Relaxed surfaces of Mg2Ni9Fe3P7 (P-6)

Miller indices refer to the conventional cell with roughly a = 9.0 Å, c = 3.5 Å. A slab's termination, or an adsorbate's site, needn't be the most stable one. Unless it was free, the lattice is the bulk crystal's, which may come from another functional.

A (10-10) slab (6 Fe, 4 Mg, 18 Ni and 14 P atoms), relaxed in RPBE with the first 18 atoms held:
42
Lattice="7.0637 0 0 0 9.1298 0 0 0 21.0555" pbc="T T F"
Ni 0 6.546 9.096
Ni 3.532 6.546 9.096
P 1.766 1.332 9.154
P 5.298 1.332 9.154
Ni 0 2.771 9.421
Ni 3.532 2.771 9.421
Ni 1.766 4.753 9.86
Ni 5.298 4.753 9.86
P 1.766 7.035 10.475
P 5.298 7.035 10.475
Mg 0 0 10.804
Mg 3.532 0 10.804
Fe 1.766 2.33 11.219
Fe 5.298 2.33 11.219
P 0 3.699 11.474
P 3.532 3.699 11.474
Ni 0 5.912 11.576
Ni 3.532 5.912 11.576
P 0 7.821 7.252
P 3.532 7.821 7.252
Ni 1.766 5.873 7.404
Ni 5.298 5.873 7.404
Ni 1.766 3.202 7.727
Ni 5.298 3.202 7.727
Ni 0 0.837 7.87
Ni 3.532 0.837 7.87
P 0 4.531 7.902
P 3.532 4.531 7.902
Fe 1.766 8.289 8.594
Fe 5.298 8.289 8.594
Fe 1.766 7.51 12.627
Fe 5.298 7.51 12.627
P 1.766 0.781 12.941
P 5.298 0.781 12.941
Ni 0 2.194 13.052
Ni 3.532 2.194 13.052
Mg 1.766 4.646 13.326
Mg 5.298 4.646 13.326
P 0 6.674 13.723
P 3.532 6.674 13.723
Ni 0 8.9 13.725
Ni 3.532 8.9 13.725

A (10-10) slab (6 Fe, 4 Mg, 18 Ni and 14 P atoms), relaxed in RPBE with the first 22 atoms held:
42
Lattice="7.0637 0 0 0 9.1298 0 0 0 21.0555" pbc="T T F"
P 0 7.821 6.002
P 3.532 7.821 6.002
Ni 1.766 5.873 6.154
Ni 5.298 5.873 6.154
Ni 1.766 3.202 6.477
Ni 5.298 3.202 6.477
Ni 0 0.837 6.62
Ni 3.532 0.837 6.62
P 0 4.531 6.652
P 3.532 4.531 6.652
Fe 1.766 8.289 7.344
Fe 5.298 8.289 7.344
Ni 0 6.546 7.846
Ni 3.532 6.546 7.846
P 1.766 1.332 7.904
P 5.298 1.332 7.904
Ni 0 2.771 8.171
Ni 3.532 2.771 8.171
Ni 1.766 4.753 8.61
Ni 5.298 4.753 8.61
P 1.766 7.035 9.225
P 5.298 7.035 9.225
Mg 0 0.02 9.644
Mg 3.532 0.02 9.644
Fe 1.766 2.34 9.965
Fe 5.298 2.34 9.965
P 0 3.74 10.134
P 3.532 3.74 10.134
Ni 0 5.949 10.301
Ni 3.532 5.949 10.301
Fe 1.766 7.525 11.381
Fe 5.298 7.525 11.381
P 1.766 0.831 11.714
P 5.298 0.831 11.714
Ni 0 2.252 11.769
Ni 3.532 2.252 11.769
Mg 1.766 4.654 12.033
Mg 5.298 4.654 12.033
P 0 6.695 12.466
P 3.532 6.695 12.466
Ni 0 8.934 12.471
Ni 3.532 8.934 12.471

A (10-10) slab with C added as an adsorbate (1 C, 6 Fe, 4 Mg, 18 Ni and 14 P atoms), relaxed in RPBE with the first 20 atoms held:
43
Lattice="7.0637 0 0 0 9.1298 0 0 0 21.0555" pbc="T T F"
P 0 6.674 6.082
P 3.532 6.674 6.082
Ni 0 8.9 6.08
Ni 3.532 8.9 6.08
Mg 1.766 4.646 6.479
Mg 5.298 4.646 6.479
Ni 0 2.194 6.754
Ni 3.532 2.194 6.754
P 1.766 0.781 6.865
P 5.298 0.781 6.865
Fe 1.766 7.51 7.178
Fe 5.298 7.51 7.178
Ni 0 5.912 8.23
Ni 3.532 5.912 8.23
P 0 3.699 8.331
P 3.532 3.699 8.331
Fe 1.766 2.33 8.586
Fe 5.298 2.33 8.586
Mg 0 0 9.001
Mg 3.532 0 9.001
P 1.759 6.984 9.347
P 5.305 6.984 9.347
Ni 1.771 4.713 9.692
Ni 5.292 4.713 9.692
Ni 0 2.902 10.373
Ni 3.532 2.851 10.383
P 1.776 1.401 10.667
P 5.288 1.401 10.667
Ni 3.532 6.44 10.679
Ni 0 6.472 10.812
Fe 1.713 8.295 11.189
Fe 5.35 8.295 11.189
Ni 3.532 0.818 11.891
Ni 0 0.896 11.855
P 0 4.531 12.034
P 3.532 4.47 11.972
Ni 1.748 3.213 12.076
Ni 5.316 3.213 12.076
C 0 8.148 12.059
P 3.532 7.787 12.448
Ni 1.858 5.85 12.478
Ni 5.205 5.85 12.478
P 0 6.861 13.316

A (10-10) slab with C added as an adsorbate (1 C, 6 Fe, 4 Mg, 18 Ni and 14 P atoms), relaxed in RPBE with the first 22 atoms held:
43
Lattice="7.0637 0 0 0 9.1298 0 0 0 21.0555" pbc="T T F"
P 0 7.821 6.002
P 3.532 7.821 6.002
Ni 1.766 5.873 6.154
Ni 5.298 5.873 6.154
Ni 1.766 3.202 6.477
Ni 5.298 3.202 6.477
Ni 0 0.837 6.62
Ni 3.532 0.837 6.62
P 0 4.531 6.652
P 3.532 4.531 6.652
Fe 1.766 8.289 7.344
Fe 5.298 8.289 7.344
Ni 0 6.546 7.846
Ni 3.532 6.546 7.846
P 1.766 1.332 7.904
P 5.298 1.332 7.904
Ni 0 2.771 8.171
Ni 3.532 2.771 8.171
Ni 1.766 4.753 8.61
Ni 5.298 4.753 8.61
P 1.766 7.035 9.225
P 5.298 7.035 9.225
Mg 3.532 0.041 9.643
Mg 0.001 0.064 9.601
Fe 1.772 2.356 9.931
Fe 5.292 2.356 9.931
P 0 3.757 10.096
P 3.532 3.782 10.08
Ni 3.533 5.994 10.318
Ni 7.063 5.917 10.517
Fe 1.73 7.638 11.349
Fe 5.334 7.64 11.349
P 1.783 0.925 11.716
P 5.281 0.924 11.715
Ni 0 2.275 11.693
Ni 3.533 2.305 11.722
C 0 7.234 12.049
Mg 1.974 4.481 12.101
Mg 5.091 4.481 12.103
P 3.533 6.822 12.412
Ni 0.001 9.058 12.4
Ni 3.532 9.018 12.475
P 0.002 5.703 12.997

A (10-10) slab with C added as an adsorbate (1 C, 6 Fe, 4 Mg, 18 Ni and 14 P atoms), relaxed in RPBE with the first 22 atoms held:
43
Lattice="7.0637 0 0 0 9.1298 0 0 0 21.0555" pbc="T T F"
P 0 7.821 6.002
P 3.532 7.821 6.002
Ni 1.766 5.873 6.154
Ni 5.298 5.873 6.154
Ni 1.766 3.202 6.477
Ni 5.298 3.202 6.477
Ni 0 0.837 6.62
Ni 3.532 0.837 6.62
P 0 4.531 6.652
P 3.532 4.531 6.652
Fe 1.766 8.289 7.344
Fe 5.298 8.289 7.344
Ni 0 6.546 7.846
Ni 3.532 6.546 7.846
P 1.766 1.332 7.904
P 5.298 1.332 7.904
Ni 0 2.771 8.171
Ni 3.532 2.771 8.171
Ni 1.766 4.753 8.61
Ni 5.298 4.753 8.61
P 1.766 7.035 9.225
P 5.298 7.035 9.225
Mg 3.564 0.028 9.516
Mg 7.032 0.028 9.516
Fe 5.298 2.398 9.928
Fe 1.766 2.149 10.079
P 0 3.812 10.111
P 3.532 3.812 10.111
Ni 3.54 6.041 10.359
Ni 7.056 6.041 10.359
C 1.766 0.442 11.018
Fe 1.766 7.687 11.287
Fe 5.298 7.772 11.394
P 5.298 0.96 11.601
Ni 3.717 2.643 11.944
Ni 6.879 2.643 11.944
Mg 1.766 4.753 12.108
Ni 0.234 0.199 12.223
Ni 3.298 0.199 12.223
Mg 5.298 4.892 12.159
P 0.015 7.016 12.468
P 3.517 7.016 12.468
P 1.766 1.992 12.714

A (10-10) slab (6 Fe, 4 Mg, 18 Ni and 14 P atoms), relaxed in RPBE with the first 20 atoms held:
42
Lattice="7.0637 0 0 0 9.1298 0 0 0 21.0555" pbc="T T F"
P 0 6.674 6.082
P 3.532 6.674 6.082
Ni 0 8.9 6.08
Ni 3.532 8.9 6.08
Mg 1.766 4.646 6.479
Mg 5.298 4.646 6.479
Ni 0 2.194 6.754
Ni 3.532 2.194 6.754
P 1.766 0.781 6.865
P 5.298 0.781 6.865
Fe 1.766 7.51 7.178
Fe 5.298 7.51 7.178
Ni 0 5.912 8.23
Ni 3.532 5.912 8.23
P 0 3.699 8.331
P 3.532 3.699 8.331
Fe 1.766 2.33 8.586
Fe 5.298 2.33 8.586
Mg 0 0 9.001
Mg 3.532 0 9.001
P 1.766 6.984 9.341
P 5.298 6.984 9.341
Ni 1.766 4.709 9.685
Ni 5.297 4.709 9.685
Ni 0 2.892 10.393
Ni 3.532 2.891 10.393
P 1.766 1.407 10.691
P 5.298 1.407 10.691
Ni 0 6.436 10.691
Ni 3.532 6.436 10.69
Fe 1.765 8.274 11.189
Fe 5.298 8.274 11.189
Ni 0 0.845 11.881
Ni 3.532 0.843 11.879
P 0 4.548 12.021
P 3.532 4.548 12.021
Ni 1.766 3.261 12.086
Ni 5.298 3.261 12.086
Ni 1.767 5.883 12.409
Ni 5.297 5.883 12.409
P 0 7.815 12.499
P 3.532 7.815 12.498

A (10-10) slab with O added as an adsorbate (6 Fe, 4 Mg, 18 Ni, 1 O and 14 P atoms), relaxed in RPBE with the first 22 atoms held:
43
Lattice="7.0637 0 0 0 9.1298 0 0 0 21.0555" pbc="T T F"
P 0 7.821 6.002
P 3.532 7.821 6.002
Ni 1.766 5.873 6.154
Ni 5.298 5.873 6.154
Ni 1.766 3.202 6.477
Ni 5.298 3.202 6.477
Ni 0 0.837 6.62
Ni 3.532 0.837 6.62
P 0 4.531 6.652
P 3.532 4.531 6.652
Fe 1.766 8.289 7.344
Fe 5.298 8.289 7.344
Ni 0 6.546 7.846
Ni 3.532 6.546 7.846
P 1.766 1.332 7.904
P 5.298 1.332 7.904
Ni 0 2.771 8.171
Ni 3.532 2.771 8.171
Ni 1.766 4.753 8.61
Ni 5.298 4.753 8.61
P 1.766 7.035 9.225
P 5.298 7.035 9.225
Mg 3.532 0.024 9.646
Mg 0 0.019 9.654
Fe 1.774 2.342 9.968
Fe 5.29 2.342 9.968
P 0 3.733 10.141
P 3.532 3.736 10.159
Ni 3.532 5.933 10.311
Ni 0 5.957 10.268
Fe 1.797 7.523 11.388
Fe 5.267 7.523 11.388
P 1.778 0.811 11.724
P 5.286 0.81 11.724
Ni 0 2.167 11.716
Ni 3.532 2.235 11.775
Mg 1.705 4.622 12.192
Mg 5.359 4.623 12.19
P 0 6.745 12.337
P 3.532 6.653 12.491
Ni 0.001 8.91 12.515
Ni 3.532 8.918 12.527
O 0.001 5.37 13.248
